Relaxed structures from a DFT study of CCNH adsorbed on Ni/Si-terminated NiSi(111)

They can include metastable forms and reference structures, such as a clean host or a free molecule. Learned potentials proposed many of the starting structures, and made any amorphous part.

A slab (C2HNNi42Si48), relaxed in rev-vdW-DF2 with the first 51 atoms held:
94
Lattice="12.2077 0 0 -3.6401 9.4845 0 0 0 25" pbc="T T F"
Si 10.925 0.632 6
Si 5.643 3.794 6
Si 0.36 6.955 6
Ni 10.224 2.833 6.214
Ni 4.942 5.995 6.214
Ni -0.341 9.156 6.214
Si 5.426 0.475 6.349
Si 0.144 3.637 6.349
Si 7.069 6.798 6.349
Si 1.746 1.488 6.425
Si 8.671 4.65 6.425
Si 3.389 7.811 6.425
Ni 3.874 2.291 6.56
Ni -1.409 5.453 6.56
Ni 5.516 8.614 6.56
Si 8.455 1.331 6.774
Si 3.172 4.492 6.774
Si -2.11 7.654 6.774
Ni 6.365 2.25 7.511
Ni 1.083 5.412 7.511
Ni 8.008 8.573 7.511
Ni -0.119 1.743 7.78
Ni 6.806 4.905 7.78
Ni 1.523 8.066 7.78
Si 9.998 2.662 8.517
Si 4.716 5.824 8.517
Si -0.567 8.985 8.517
Ni 2.372 1.702 8.731
Ni 9.297 4.863 8.731
Ni 4.015 8.025 8.731
Si 6.102 0.357 8.942
Si 4.499 2.505 8.866
Si 0.82 3.518 8.942
Si -0.783 5.667 8.866
Si 7.745 6.68 8.942
Si 6.142 8.828 8.866
Ni 8.229 1.16 9.077
Ni 2.947 4.321 9.077
Ni -2.336 7.483 9.077
Si 0.603 0.2 9.291
Si 7.528 3.361 9.291
Si 2.246 6.522 9.291
Ni 10.721 1.119 10.028
Ni 5.438 4.28 10.028
Ni 0.156 7.441 10.028
Ni 4.236 0.612 10.296
Ni -1.046 3.773 10.296
Ni 5.879 6.934 10.296
Si 2.147 1.531 11.033
Si 9.072 4.692 11.033
Si 3.789 7.854 11.033
Ni 6.715 0.566 11.23
Ni 1.429 3.72 11.267
Si 8.843 1.352 11.392
Si 3.579 4.479 11.416
Si -0.066 5.545 11.414
Ni 8.329 6.886 11.362
Si -1.705 7.694 11.381
Si 6.809 8.714 11.445
Si 5.187 2.368 11.509
Ni 0.391 0.003 11.567
Ni 7.325 3.197 11.636
Ni 2.045 6.324 11.581
Si -0.308 2.214 11.768
Si 6.576 5.381 11.823
Si 1.324 8.545 11.789
Ni 9.776 3.093 12.544
Ni 4.453 6.28 12.542
Ni -0.802 9.463 12.584
Ni -1.939 5.766 12.663
Ni 4.916 8.928 12.8
Ni 3.289 2.596 12.863
Si 6.543 0.27 13.616
Si 1.242 3.419 13.672
Ni 0.431 5.651 13.669
Ni 7.387 8.865 13.688
Ni 5.731 2.522 13.759
Si 0.949 0.141 13.914
Ni -0.535 1.868 13.946
Si 2.552 6.353 13.948
Si 8.57 6.931 13.911
Si 9.488 1.182 13.983
Ni 6.283 5.078 14.013
Si -1.055 7.494 13.961
Ni 1.133 8.175 13.983
Si 7.886 3.073 14.148
Si 4.143 4.381 14.066
Si 5.871 7.272 14.084
Si -1.157 4.117 14.208
Si 4.208 0.909 14.269
C 7.992 5.423 14.845
C 8.733 4.353 15.248
N 10.065 4.32 15.688
H -1.893 5.113 16.289

A slab (C2HNNi42Si48), relaxed in rev-vdW-DF2 with the first 51 atoms held:
94
Lattice="12.2077 0 0 -3.6401 9.4845 0 0 0 25" pbc="T T F"
Si 10.925 0.632 6
Si 5.643 3.794 6
Si 0.36 6.955 6
Ni 10.224 2.833 6.214
Ni 4.942 5.995 6.214
Ni -0.341 9.156 6.214
Si 5.426 0.475 6.349
Si 0.144 3.637 6.349
Si 7.069 6.798 6.349
Si 1.746 1.488 6.425
Si 8.671 4.65 6.425
Si 3.389 7.811 6.425
Ni 3.874 2.291 6.56
Ni -1.409 5.453 6.56
Ni 5.516 8.614 6.56
Si 8.455 1.331 6.774
Si 3.172 4.492 6.774
Si -2.11 7.654 6.774
Ni 6.365 2.25 7.511
Ni 1.083 5.412 7.511
Ni 8.008 8.573 7.511
Ni -0.119 1.743 7.78
Ni 6.806 4.905 7.78
Ni 1.523 8.066 7.78
Si 9.998 2.662 8.517
Si 4.716 5.824 8.517
Si -0.567 8.985 8.517
Ni 2.372 1.702 8.731
Ni 9.297 4.863 8.731
Ni 4.015 8.025 8.731
Si 6.102 0.357 8.942
Si 4.499 2.505 8.866
Si 0.82 3.518 8.942
Si -0.783 5.667 8.866
Si 7.745 6.68 8.942
Si 6.142 8.828 8.866
Ni 8.229 1.16 9.077
Ni 2.947 4.321 9.077
Ni -2.336 7.483 9.077
Si 0.603 0.2 9.291
Si 7.528 3.361 9.291
Si 2.246 6.522 9.291
Ni 10.721 1.119 10.028
Ni 5.438 4.28 10.028
Ni 0.156 7.441 10.028
Ni 4.236 0.612 10.296
Ni -1.046 3.773 10.296
Ni 5.879 6.934 10.296
Si 2.147 1.531 11.033
Si 9.072 4.692 11.033
Si 3.789 7.854 11.033
Ni 6.715 0.576 11.225
Ni 1.424 3.731 11.23
Ni 8.366 6.89 11.273
Si 8.862 1.36 11.411
Si 3.557 4.529 11.385
Si -1.693 7.686 11.421
Si 6.836 8.704 11.425
Si 5.134 2.392 11.483
Si -0.105 5.542 11.489
Ni 0.397 0.019 11.587
Ni 7.299 3.142 11.555
Ni 2.027 6.385 11.625
Si -0.34 2.232 11.804
Si 6.62 5.366 11.813
Si 1.336 8.578 11.806
Ni 4.516 6.275 12.475
Ni 2.891 0.013 12.557
Ni 9.676 3.102 12.722
Ni 4.949 8.858 12.706
Ni 3.231 2.684 12.836
Ni -1.982 5.781 12.856
Si 6.366 0.747 13.551
Si 1.2 3.446 13.623
Ni 7.447 8.806 13.634
Ni 5.633 2.815 13.721
Ni 0.408 5.744 13.737
Si 8.204 6.584 13.658
Si 0.984 0.103 13.942
Si 7.779 3.603 13.864
Si 9.572 1.076 14.03
Ni -0.52 1.875 14.005
Ni 6.303 5.236 14.044
Si 2.57 6.215 13.957
Si -1.021 7.62 14.034
Ni 1.196 8.406 14.031
Si 4.155 4.503 14.079
Si -1.099 4.113 14.312
Si 5.812 7.375 14.318
Si 4.048 1.111 14.359
C 7.92 0.258 14.469
C 4.251 8.361 14.731
N 2.944 7.718 14.927
H 2.728 7.655 15.929

A slab (C2HNNi42Si48), relaxed in rev-vdW-DF2 with the first 51 atoms held:
94
Lattice="12.2077 0 0 -3.6401 9.4845 0 0 0 25" pbc="T T F"
Si 10.925 0.632 6
Si 5.643 3.794 6
Si 0.36 6.955 6
Ni 10.224 2.833 6.214
Ni 4.942 5.995 6.214
Ni -0.341 9.156 6.214
Si 5.426 0.475 6.349
Si 0.144 3.637 6.349
Si 7.069 6.798 6.349
Si 1.746 1.488 6.425
Si 8.671 4.65 6.425
Si 3.389 7.811 6.425
Ni 3.874 2.291 6.56
Ni -1.409 5.453 6.56
Ni 5.516 8.614 6.56
Si 8.455 1.331 6.774
Si 3.172 4.492 6.774
Si -2.11 7.654 6.774
Ni 6.365 2.25 7.511
Ni 1.083 5.412 7.511
Ni 8.008 8.573 7.511
Ni -0.119 1.743 7.78
Ni 6.806 4.905 7.78
Ni 1.523 8.066 7.78
Si 9.998 2.662 8.517
Si 4.716 5.824 8.517
Si -0.567 8.985 8.517
Ni 2.372 1.702 8.731
Ni 9.297 4.863 8.731
Ni 4.015 8.025 8.731
Si 6.102 0.357 8.942
Si 4.499 2.505 8.866
Si 0.82 3.518 8.942
Si -0.783 5.667 8.866
Si 7.745 6.68 8.942
Si 6.142 8.828 8.866
Ni 8.229 1.16 9.077
Ni 2.947 4.321 9.077
Ni -2.336 7.483 9.077
Si 0.603 0.2 9.291
Si 7.528 3.361 9.291
Si 2.246 6.522 9.291
Ni 10.721 1.119 10.028
Ni 5.438 4.28 10.028
Ni 0.156 7.441 10.028
Ni 4.236 0.612 10.296
Ni -1.046 3.773 10.296
Ni 5.879 6.934 10.296
Si 2.147 1.531 11.033
Si 9.072 4.692 11.033
Si 3.789 7.854 11.033
Ni 1.44 3.727 11.212
Ni 6.712 0.561 11.258
Ni 8.351 6.896 11.286
Si 3.565 4.505 11.38
Si -1.702 7.643 11.411
Si 6.822 8.704 11.42
Si 8.851 1.346 11.457
Si 5.15 2.376 11.496
Ni 7.305 3.138 11.539
Si -0.069 5.532 11.528
Ni 0.398 0.012 11.583
Ni 2.056 6.368 11.613
Si -0.317 2.237 11.792
Si 6.642 5.356 11.774
Si 1.322 8.56 11.809
Ni 4.546 6.25 12.422
Ni -0.819 9.462 12.516
Ni 9.715 3.094 12.727
Ni 3.254 2.672 12.845
Ni 4.955 8.873 12.781
Ni -1.957 5.734 12.86
Si 6.29 0.519 13.612
Si 1.262 3.478 13.606
Ni 7.451 8.717 13.607
Ni 5.625 2.666 13.748
Si 8.218 6.479 13.661
Ni 0.528 5.762 13.782
Si 0.969 0.055 13.947
Si 7.762 3.418 13.882
Si 9.702 1.063 14.043
Ni -0.434 1.873 13.987
Si 4.101 4.535 14.008
Ni 6.317 5.102 13.973
Si 2.746 6.644 14.046
Ni 1.009 8.277 13.961
Si -1.124 7.549 14.051
Si 3.995 0.994 14.326
Si -1.017 4.11 14.299
Si 5.865 7.236 14.312
C 4.131 7.882 14.647
C 4.007 9.296 14.684
N 8.552 0.692 15.351
H 8.912 0.343 16.244

A slab (C2HNNi42Si48), relaxed in rev-vdW-DF2 with the first 51 atoms held:
94
Lattice="12.2077 0 0 -3.6401 9.4845 0 0 0 25" pbc="T T F"
Si 10.925 0.632 6
Si 5.643 3.794 6
Si 0.36 6.955 6
Ni 10.224 2.833 6.214
Ni 4.942 5.995 6.214
Ni -0.341 9.156 6.214
Si 5.426 0.475 6.349
Si 0.144 3.637 6.349
Si 7.069 6.798 6.349
Si 1.746 1.488 6.425
Si 8.671 4.65 6.425
Si 3.389 7.811 6.425
Ni 3.874 2.291 6.56
Ni -1.409 5.453 6.56
Ni 5.516 8.614 6.56
Si 8.455 1.331 6.774
Si 3.172 4.492 6.774
Si -2.11 7.654 6.774
Ni 6.365 2.25 7.511
Ni 1.083 5.412 7.511
Ni 8.008 8.573 7.511
Ni -0.119 1.743 7.78
Ni 6.806 4.905 7.78
Ni 1.523 8.066 7.78
Si 9.998 2.662 8.517
Si 4.716 5.824 8.517
Si -0.567 8.985 8.517
Ni 2.372 1.702 8.731
Ni 9.297 4.863 8.731
Ni 4.015 8.025 8.731
Si 6.102 0.357 8.942
Si 4.499 2.505 8.866
Si 0.82 3.518 8.942
Si -0.783 5.667 8.866
Si 7.745 6.68 8.942
Si 6.142 8.828 8.866
Ni 8.229 1.16 9.077
Ni 2.947 4.321 9.077
Ni -2.336 7.483 9.077
Si 0.603 0.2 9.291
Si 7.528 3.361 9.291
Si 2.246 6.522 9.291
Ni 10.721 1.119 10.028
Ni 5.438 4.28 10.028
Ni 0.156 7.441 10.028
Ni 4.236 0.612 10.296
Ni -1.046 3.773 10.296
Ni 5.879 6.934 10.296
Si 2.147 1.531 11.033
Si 9.072 4.692 11.033
Si 3.789 7.854 11.033
Ni 6.719 0.568 11.238
Ni 8.371 6.874 11.193
Ni 1.42 3.732 11.274
Si 8.859 1.348 11.413
Si 3.571 4.514 11.415
Si -0.119 5.551 11.45
Si -1.707 7.685 11.399
Si 5.164 2.376 11.466
Si 6.809 8.688 11.491
Ni 0.374 0.003 11.584
Ni 7.309 3.195 11.616
Ni 2.022 6.333 11.576
Si -0.316 2.217 11.775
Si 6.6 5.395 11.816
Si 1.318 8.549 11.791
Ni -0.795 9.469 12.538
Ni 9.765 3.13 12.565
Ni 4.504 6.303 12.562
Ni -2.009 5.813 12.795
Ni 4.914 8.942 12.839
Ni 3.275 2.624 12.856
Si 6.522 0.254 13.626
Si 8.212 6.714 13.575
Ni 5.672 2.498 13.69
Si 1.238 3.438 13.681
Ni 0.436 5.688 13.675
Ni 7.36 8.879 13.739
Si 0.943 0.071 13.941
Si 2.567 6.369 13.936
Si 9.506 1.219 14.035
Ni -0.507 1.876 13.959
Si 7.822 2.976 13.982
Si 4.188 4.413 14.033
Si -1.081 7.572 14.021
Ni 1.127 8.177 13.981
Ni 6.388 5.102 14.068
Si -1.133 4.144 14.195
Si 4.16 0.895 14.257
Si 5.799 7.31 14.27
C 7.906 4.578 15.097
C 8.977 4.421 15.772
N 10.272 4.287 15.861
H 10.691 3.919 16.717

A slab (C2HNNi42Si48), relaxed in rev-vdW-DF2 with the first 51 atoms held:
94
Lattice="12.2077 0 0 -3.6401 9.4845 0 0 0 25" pbc="T T F"
Si 10.925 0.632 6
Si 5.643 3.794 6
Si 0.36 6.955 6
Ni 10.224 2.833 6.214
Ni 4.942 5.995 6.214
Ni -0.341 9.156 6.214
Si 5.426 0.475 6.349
Si 0.144 3.637 6.349
Si 7.069 6.798 6.349
Si 1.746 1.488 6.425
Si 8.671 4.65 6.425
Si 3.389 7.811 6.425
Ni 3.874 2.291 6.56
Ni -1.409 5.453 6.56
Ni 5.516 8.614 6.56
Si 8.455 1.331 6.774
Si 3.172 4.492 6.774
Si -2.11 7.654 6.774
Ni 6.365 2.25 7.511
Ni 1.083 5.412 7.511
Ni 8.008 8.573 7.511
Ni -0.119 1.743 7.78
Ni 6.806 4.905 7.78
Ni 1.523 8.066 7.78
Si 9.998 2.662 8.517
Si 4.716 5.824 8.517
Si -0.567 8.985 8.517
Ni 2.372 1.702 8.731
Ni 9.297 4.863 8.731
Ni 4.015 8.025 8.731
Si 6.102 0.357 8.942
Si 4.499 2.505 8.866
Si 0.82 3.518 8.942
Si -0.783 5.667 8.866
Si 7.745 6.68 8.942
Si 6.142 8.828 8.866
Ni 8.229 1.16 9.077
Ni 2.947 4.321 9.077
Ni -2.336 7.483 9.077
Si 0.603 0.2 9.291
Si 7.528 3.361 9.291
Si 2.246 6.522 9.291
Ni 10.721 1.119 10.028
Ni 5.438 4.28 10.028
Ni 0.156 7.441 10.028
Ni 4.236 0.612 10.296
Ni -1.046 3.773 10.296
Ni 5.879 6.934 10.296
Si 2.147 1.531 11.033
Si 9.072 4.692 11.033
Si 3.789 7.854 11.033
Ni 6.721 0.563 11.234
Ni 8.357 6.865 11.248
Ni 1.424 3.727 11.273
Si 8.859 1.343 11.417
Si 3.575 4.503 11.417
Si -0.104 5.549 11.435
Si -1.71 7.683 11.397
Si 5.167 2.366 11.487
Si 6.801 8.694 11.497
Ni 7.307 3.188 11.601
Ni 2.028 6.328 11.573
Ni -3.267 9.482 11.586
Si -0.31 2.213 11.771
Si 6.584 5.389 11.8
Si 1.322 8.547 11.789
Ni 4.491 6.301 12.543
Ni -0.792 9.463 12.54
Ni 9.77 3.127 12.555
Ni -1.987 5.795 12.768
Ni 3.279 2.616 12.86
Ni 4.913 8.955 12.86
Si 6.518 0.257 13.625
Ni 5.684 2.51 13.722
Si 1.242 3.413 13.68
Ni 0.441 5.672 13.663
Si 8.241 6.648 13.68
Ni 7.367 8.826 13.749
Si 0.946 0.05 13.936
Si 2.568 6.36 13.935
Si 9.5 1.237 14.047
Ni -0.508 1.845 13.954
Si 7.828 3.089 13.95
Ni 6.336 5.061 14.032
Si -1.069 7.553 14.004
Ni 1.132 8.168 13.979
Si 4.163 4.407 14.055
Si -1.107 4.113 14.181
Si 5.774 7.284 14.242
Si 4.172 0.891 14.258
C 8.05 4.911 14.884
C 8.99 4.627 15.735
N 10.263 4.371 15.825
H -1.523 4.138 16.725
